Relaxed point defects in MgAl2Te4 (R-3m)

Each is one defect in a periodic cell, named by the atoms that it adds and removes. Nearby atoms may have rearranged, and its site needn't be the most stable one. Unless it was free, the lattice is the bulk crystal's, which may come from another functional.

Al in place of one Te atom (Al15Mg7Te27, charge +1), relaxed in r2SCAN+rVV10:
49
Lattice="-10.5449 3.6529 0 -2.109 10.9586 0 -2.109 -1.2176 -14.0601" pbc="T T T"
Mg -8.428 9.742 -13.761
Mg -6.331 6.103 -13.732
Mg -4.204 9.729 -13.736
Te -12.651 7.295 -12.6
Te -4.206 0.074 -12.459
Te -6.347 3.596 -12.505
Te -10.479 3.676 -12.507
Te -8.523 7.276 -12.459
Te -10.582 11.003 -12.505
Te -4.144 7.251 -12.438
Al -12.635 7.304 -10.062
Al -6.312 3.632 -9.976
Al -10.508 3.66 -9.975
Al -10.545 10.96 -9.975
Al -8.434 7.301 -9.932
Al -4.198 7.287 -9.91
Al -6.311 10.962 -9.929
Te -8.42 2.42 -8.791
Te -4.184 2.456 -8.817
Te -10.569 6.085 -8.812
Te -6.33 6.058 -8.797
Te -12.622 9.695 -8.804
Te -8.438 9.74 -8.798
Te -4.186 9.737 -8.807
Te -10.501 3.7 -5.39
Te -4.226 7.29 -5.401
Te -6.355 11.004 -5.388
Te -6.33 3.667 -5.217
Te -2.121 3.682 -5.246
Te -8.443 7.316 -5.242
Te -10.545 10.978 -5.248
Al -4.21 9.757 -4.22
Al -4.218 2.408 -4.108
Al -8.482 2.464 -4.11
Al -10.566 6.066 -4.124
Al -6.295 6.121 -4.119
Al -2.155 6.133 -4.127
Al -8.401 9.77 -4.131
Te -4.196 2.288 -1.562
Te -10.698 5.946 -1.583
Te -6.202 6.177 -1.576
Te -2.185 6.292 -1.584
Te -8.239 9.716 -1.591
Al -4.188 9.691 -1.643
Te -10.7 13.418 -1.562
Mg -6.342 3.647 -0.09
Mg -2.158 3.755 -0.096
Mg -8.503 7.221 -0.13
Mg -10.448 10.931 -0.08

Al in place of one Te atom (Al15Mg7Te27, charge +3), relaxed in r2SCAN+rVV10:
49
Lattice="-10.5449 3.6529 0 -2.109 10.9586 0 -2.109 -1.2176 -14.0601" pbc="T T T"
Mg -12.507 2.662 -13.916
Mg -8.575 9.97 -13.904
Te -4.201 0.015 -12.584
Te -12.716 7.405 -12.573
Te -4.063 7.463 -12.552
Te -10.415 3.824 -12.527
Mg -6.355 6.113 -12.514
Te -8.627 7.495 -12.517
Te -6.331 3.465 -12.449
Te -10.629 11.083 -12.412
Al -10.531 3.734 -9.989
Al -12.686 7.355 -10.031
Al -8.519 7.414 -9.957
Al -4.15 7.402 -9.985
Al -6.32 10.978 -10.026
Al -6.344 3.598 -9.902
Al -10.565 11.021 -9.882
Te -6.333 6.14 -8.954
Te -4.2 2.429 -8.819
Te -10.59 6.152 -8.822
Te -12.685 9.752 -8.789
Te -8.418 9.811 -8.783
Te -4.209 9.806 -8.835
Te -8.49 2.498 -8.73
Te -6.329 3.575 -5.323
Te -2.095 3.586 -5.346
Te -8.441 7.3 -5.342
Te -4.205 7.26 -5.293
Te -10.482 10.961 -5.324
Te -10.579 3.589 -5.205
Te -6.245 10.919 -5.214
Al -6.372 6.004 -4.254
Al -2.026 6.007 -4.271
Al -10.531 6.062 -4.161
Al -8.432 2.405 -4.105
Al -4.208 2.417 -4.119
Al -8.405 9.723 -4.132
Al -4.214 9.803 -3.848
Al -4.205 7.749 -2.338
Te -6.262 6.239 -1.681
Te -2.115 6.276 -1.701
Te -4.186 2.479 -1.581
Te -10.609 6.147 -1.625
Te -8.322 9.799 -1.594
Te -10.6 13.494 -1.567
Mg -8.548 7.391 -0.069
Mg -6.337 3.653 -0.035
Mg -2.106 3.713 -0.026
Mg -10.42 11.034 -0.049

Al in place of one Te atom (Al15Mg7Te27, charge -1), relaxed in r2SCAN+rVV10:
49
Lattice="-10.5449 3.6529 0 -2.109 10.9586 0 -2.109 -1.2176 -14.0601" pbc="T T T"
Mg -4.221 2.413 -14.055
Mg -8.455 2.454 -14.051
Mg -10.544 6.073 -14.048
Mg -6.308 6.109 -14.029
Mg -12.671 9.75 -14.04
Mg -8.438 9.751 -14.043
Mg -4.217 9.743 -13.937
Te -4.263 0.029 -12.498
Te -10.503 3.682 -12.49
Te -6.325 3.661 -12.531
Te -12.65 7.296 -12.524
Te -8.433 7.321 -12.515
Te -4.212 7.268 -12.465
Te -10.558 10.967 -12.524
Al -6.314 3.651 -10.001
Al -12.594 7.26 -9.992
Al -8.405 7.356 -9.984
Al -10.581 10.938 -9.992
Al -10.497 3.643 -9.898
Al -4.218 7.266 -9.868
Al -6.324 10.995 -9.91
Al -4.212 9.734 -9.356
Te -8.352 2.386 -8.819
Te -4.211 2.507 -8.823
Te -6.38 6.034 -8.808
Te -10.466 6.108 -8.815
Te -12.628 9.649 -8.811
Te -8.488 9.771 -8.825
Te -10.565 3.655 -5.281
Te -6.347 3.67 -5.255
Te -2.114 3.663 -5.255
Te -8.447 7.316 -5.256
Te -4.219 7.335 -5.269
Te -10.552 10.977 -5.253
Te -6.321 10.956 -5.269
Al -8.458 2.444 -4.061
Al -4.235 2.439 -4.086
Al -10.559 6.083 -4.07
Al -6.334 6.101 -4.076
Al -2.118 6.096 -4.074
Al -8.445 9.744 -4.071
Al -4.222 9.747 -4.047
Te -4.239 2.435 -1.573
Te -10.545 6.065 -1.557
Te -6.318 6.105 -1.564
Te -2.116 6.079 -1.56
Te -8.447 9.741 -1.557
Te -4.21 9.755 -1.535
Te -10.568 13.404 -1.547

Al in place of one Te atom (Al15Mg7Te27, charge -3), relaxed in r2SCAN+rVV10:
49
Lattice="-10.5449 3.6529 0 -2.109 10.9586 0 -2.109 -1.2176 -14.0601" pbc="T T T"
Mg -8.484 2.436 -14.006
Mg -4.224 2.397 -14.006
Mg -10.576 6.058 -14.012
Mg -6.317 6.115 -14.048
Mg -8.407 9.733 -14.039
Mg -4.233 9.735 -13.968
Mg -12.683 9.764 -14.017
Te -6.334 3.66 -12.555
Te -4.23 -0.006 -12.492
Te -10.552 3.65 -12.493
Te -12.661 7.318 -12.525
Te -8.447 7.297 -12.542
Te -4.232 7.301 -12.504
Te -10.535 10.946 -12.536
Al -6.3 3.656 -9.995
Al -12.605 7.309 -9.958
Al -8.435 7.295 -9.975
Al -10.5 10.934 -9.969
Al -10.95 3.373 -9.898
Al -4.193 7.8 -9.91
Al -5.85 10.722 -9.899
Te -8.408 2.417 -8.913
Te -4.191 2.43 -8.915
Te -10.517 6.017 -8.901
Te -6.309 6.093 -8.918
Te -12.647 9.746 -8.908
Te -8.384 9.735 -8.907
Al -4.185 9.717 -8.232
Te -10.523 3.697 -5.317
Te -6.332 3.674 -5.293
Te -2.113 3.671 -5.277
Te -8.437 7.341 -5.275
Te -4.234 7.314 -5.333
Te -10.556 10.982 -5.279
Te -6.365 11.002 -5.308
Al -4.228 9.762 -4.172
Al -4.235 2.449 -4.084
Al -8.444 2.461 -4.091
Al -10.537 6.106 -4.082
Al -6.327 6.099 -4.08
Al -2.134 6.101 -4.093
Al -8.451 9.769 -4.072
Te -4.251 2.438 -1.57
Te -10.567 6.076 -1.571
Te -6.352 6.086 -1.566
Te -2.122 6.07 -1.578
Te -8.458 9.735 -1.559
Te -4.222 9.743 -1.647
Te -10.572 13.395 -1.582

Al in place of one Mg atom (Al33Mg15Te64, charge +1), relaxed in r2SCAN+rVV10:
112
Lattice="-16.8719 0 0 -8.4359 -14.6115 0 -8.4359 4.8705 14.0601" pbc="T T T"
Al -8.436 -14.61 0
Mg -10.575 -10.938 0.002
Mg -6.324 -10.923 0.003
Mg -12.654 -7.305 0
Mg -8.443 -7.296 0.002
Mg -4.218 -7.305 0
Mg -10.532 -3.653 0.001
Mg -6.334 -3.664 0.002
Mg -8.436 0 -0.001
Mg -4.25 -0.015 0.001
Te -23.26 -13.421 1.487
Te -10.487 -13.434 1.487
Te -8.449 -9.743 1.536
Te -10.553 -6.086 1.548
Te -6.325 -6.097 1.548
Te -16.863 -2.366 1.484
Te -12.649 -2.424 1.533
Te -8.43 -2.429 1.548
Te -4.21 -2.446 1.534
Te -18.984 -13.38 1.552
Te -14.751 -13.389 1.553
Te -21.091 -9.751 1.553
Te -16.873 -9.741 1.551
Te -12.665 -9.75 1.553
Te -18.966 -6.091 1.552
Te -14.773 -6.08 1.552
Al -16.864 -2.415 4.042
Al -18.962 1.21 4.044
Al -14.773 1.214 4.043
Al -25.306 -9.731 4.055
Al -21.079 -9.737 4.071
Al -16.868 -9.739 4.068
Al -12.66 -9.739 4.072
Al -23.194 -6.087 4.067
Al -18.971 -6.093 4.07
Al -14.761 -6.092 4.07
Al -10.544 -6.087 4.067
Al -21.091 -2.44 4.053
Al -12.641 -2.434 4.051
Al -8.432 -2.431 4.066
Al -10.537 1.229 4.07
Al -6.328 1.225 4.071
Te -23.2 -10.969 5.218
Te -10.539 -10.971 5.218
Te -8.433 -7.305 5.245
Te -18.963 -3.639 5.216
Te -14.766 -3.638 5.216
Te -10.544 -3.648 5.244
Te -6.321 -3.649 5.245
Te -16.866 0.002 5.227
Te -12.664 0.008 5.217
Te -4.2 0.004 5.217
Te -18.976 -10.953 5.254
Te -14.763 -10.956 5.254
Te -21.084 -7.303 5.251
Te -16.867 -7.306 5.254
Te -12.653 -7.305 5.252
Te -8.434 0.004 5.251
Te -29.544 -9.743 8.842
Te -25.311 -9.745 8.807
Te -21.08 -9.748 8.842
Te -16.878 -9.742 8.832
Te -27.424 -6.091 8.814
Te -23.2 -6.092 8.815
Te -18.979 -6.102 8.843
Te -14.782 -6.101 8.844
Te -25.311 -2.435 8.814
Te -21.092 -2.436 8.807
Te -16.878 -2.434 8.805
Te -12.661 -2.438 8.808
Te -23.206 1.232 8.842
Te -18.981 1.215 8.806
Te -14.769 1.212 8.805
Te -10.544 1.228 8.841
Al -27.417 -10.965 9.988
Al -23.207 -10.97 9.989
Al -18.971 -10.955 10.016
Al -14.782 -10.949 10.015
Al -25.313 -7.31 9.992
Al -21.104 -7.306 10.008
Al -16.881 -7.324 10.018
Al -12.653 -7.301 10.006
Al -23.201 -3.654 9.993
Al -10.551 -3.653 9.993
Al -18.983 -3.648 9.989
Al -14.774 -3.647 9.989
Al -21.085 -0.001 9.988
Al -16.876 -0.002 9.991
Al -12.665 -0.004 9.988
Al -8.438 -0.009 10.004
Te -29.537 -7.295 12.525
Te -25.315 -7.312 12.51
Te -21.095 -7.317 12.527
Te -23.191 -3.655 12.511
Te -18.972 -3.66 12.508
Te -27.42 -3.644 12.511
Te -14.777 -3.648 12.508
Te -25.296 0.002 12.523
Te -21.08 0.01 12.506
Te -16.872 -0.001 12.508
Te -12.653 0.012 12.506
Te -18.994 3.649 12.506
Te -14.76 3.639 12.507
Te -16.881 -7.373 12.576
Te -23.258 3.694 12.572
Te -10.482 3.682 12.573
Mg -29.494 -9.726 14.057
Mg -27.412 -6.077 14.057
Mg -23.213 -6.088 14.058
Mg -25.302 -2.446 14.057
Mg -27.42 1.185 14.057
Mg -23.171 1.198 14.058

Mg in place of one Al atom (Al31Mg17Te64, charge -1), relaxed in r2SCAN+rVV10:
112
Lattice="-16.8719 0 0 -8.4359 -14.6115 0 -8.4359 4.8705 14.0601" pbc="T T T"
Te -23.194 -13.395 1.546
Te -18.971 -13.397 1.542
Te -14.767 -13.396 1.544
Te -10.544 -13.392 1.546
Te -21.087 -9.736 1.544
Te -16.871 -9.742 1.546
Te -12.654 -9.734 1.542
Te -8.432 -9.71 1.528
Te -18.986 -6.094 1.545
Te -14.757 -6.092 1.544
Te -12.624 -2.452 1.526
Te -4.242 -2.452 1.529
Te -16.87 -2.437 1.546
Te -10.557 -6.097 1.582
Te -6.312 -6.097 1.583
Te -8.432 -2.421 1.582
Al -25.302 -9.729 4.045
Al -21.092 -2.439 4.047
Al -12.64 -2.438 4.044
Al -21.084 -9.737 4.061
Al -16.866 -9.74 4.063
Al -12.648 -9.734 4.059
Al -23.188 -6.09 4.086
Al -18.978 -6.089 4.061
Al -14.755 -6.088 4.06
Al -10.545 -6.089 4.085
Al -16.866 -2.435 4.067
Al -8.43 -2.427 4.085
Al -18.977 1.22 4.066
Al -14.756 1.221 4.067
Al -10.536 1.217 4.058
Al -6.324 1.217 4.06
Te -18.975 -10.959 5.24
Te -14.754 -10.958 5.24
Te -23.197 -10.948 5.235
Te -10.535 -10.948 5.232
Te -16.866 -7.303 5.241
Te -18.983 -3.651 5.236
Te -14.748 -3.65 5.233
Te -16.867 0.003 5.249
Te -12.643 -0.005 5.232
Te -4.217 -0.006 5.234
Te -21.073 -7.311 5.258
Te -12.66 -7.308 5.258
Te -8.431 -7.312 5.262
Te -10.547 -3.647 5.261
Te -6.315 -3.647 5.262
Te -8.43 0.015 5.258
Te -16.876 -2.584 8.724
Te -19.11 1.291 8.724
Te -14.638 1.287 8.724
Te -25.308 -9.753 8.817
Te -29.542 -9.723 8.825
Te -21.079 -9.724 8.826
Te -16.876 -9.743 8.808
Te -27.421 -6.092 8.831
Te -23.198 -6.092 8.83
Te -18.993 -6.109 8.825
Te -14.756 -6.109 8.824
Te -25.311 -2.435 8.832
Te -21.087 -2.429 8.818
Te -12.665 -2.435 8.818
Te -23.226 1.216 8.824
Te -10.526 1.216 8.825
Mg -16.876 0 9.906
Al -27.439 -10.983 9.974
Al -23.178 -10.987 9.975
Al -18.978 -10.959 9.99
Al -14.771 -10.957 9.988
Al -25.308 -7.327 9.993
Al -21.082 -7.311 10.005
Al -16.875 -7.312 9.989
Al -12.666 -7.313 10.003
Al -18.953 -3.657 9.974
Al -14.8 -3.661 9.975
Al -23.185 -3.644 9.993
Al -10.565 -3.647 9.993
Al -21.083 0.033 9.974
Al -12.669 0.025 9.975
Al -8.442 0.008 10.005
Te -29.524 -7.306 12.523
Te -25.306 -7.304 12.514
Te -21.089 -7.305 12.526
Te -16.873 -7.307 12.511
Te -27.414 -3.654 12.515
Te -23.2 -3.652 12.514
Te -18.976 -3.654 12.501
Te -14.768 -3.658 12.502
Te -25.307 0 12.526
Te -21.089 0.008 12.501
Te -12.652 0.003 12.502
Te -14.754 3.649 12.502
Te -23.198 3.656 12.51
Te -18.982 3.651 12.501
Te -10.54 3.652 12.512
Te -16.868 -0.001 12.555
Mg -21.074 -2.424 14.042
Mg -16.87 -2.376 14.035
Mg -12.67 -2.429 14.044
Mg -18.925 1.187 14.034
Mg -14.811 1.186 14.035
Mg -16.867 4.851 14.043
Mg -16.87 -9.741 14.056
Mg -27.415 -6.089 14.056
Mg -23.197 -6.088 14.056
Mg -18.975 -6.075 14.051
Mg -14.765 -6.08 14.052
Mg -25.308 -2.435 14.058
Mg -23.186 1.217 14.052
Mg -10.555 1.214 14.052
Mg -21.078 4.861 14.051
Mg -12.658 4.862 14.053
